NaCuAl2Se4 (I-4)

NaCuAl2Se4 was modelled from LiCuAl2Se4 (I-4; itself a constructed crystal) by replacing Li by Na.

HSE06: hybrid DFT (our DFT code), gave the structure
r2SCAN: meta-GGA DFT (our DFT code), relaxed for itself
PBEsol+D3(BJ)+SOC: plane-wave DFT (GPAW), at the HSE06 geometry

Computing times, on virtual CPUs of a shared AMD EPYC server
Method | k-points | One run
HSE06 (our DFT code) | 6×6×6 | 1.8 min on 6 CPUs
r2SCAN (our DFT code) | 6×6×6 | 86 s on 1 CPU
PBEsol+D3(BJ)+SOC (GPAW) | 6×6×6 | not given
LAK (VASP) | 6×6×6 | not given
LC-ωPBE (our DFT code) | 3×3×3 | 93 s on 1 CPU
One run is the wall time to compute the 8-atom cell from scratch, at fixed geometry with those k-points, plus any analysis of its bands, orbitals and charges, which differs between methods. Semilocal runs correct the energies, forces and stresses of LC-ωPBE (our DFT code) for a coarse k-mesh, and a single run's time leaves them out.

Property | Method and value
Band gap (eV) | HSE06 gives 2.68, r2SCAN gives 1.83, PBEsol+D3(BJ)+SOC gives 1.27
Formation energy (eV/atom) | HSE06 gives −0.957, r2SCAN gives −0.942
Volume per atom (Å³) | HSE06 gives 24.21, r2SCAN gives 23.92
Harmonic-mean electron mass (m_e) | r2SCAN gives 0.193

In HSE06 the gap is direct. LC-ωPBE typically makes a semiconductor's gap 4.5 eV too wide. The hybrid LC-ωPBE in our DFT code disagrees on the band gap, giving 7.62 eV.

At 0 K, HSE06 finds no imaginary vibration at the zone centre.

The crystal is tetragonal (I-4). Its primitive cell in POSCAR format:
NaCuAl2Se4
1.0
-2.9959 2.9959 5.3951
2.9959 -2.9959 5.3951
2.9959 2.9959 -5.3951
Na Al Cu Se
1 2 1 4
Direct
0 0 0
0.5 0.5 0
0.75 0.25 0.5
0.25 0.75 0.5
0.4182 0.8663 0.0151
0.1337 0.1488 0.5519
0.8512 0.4031 0.9849
0.5969 0.5818 0.4481

Na has 4 Se at 2.75 Å; Al has 4 Se at 2.39 to 2.41 Å; Cu has 4 Se at 2.52 Å.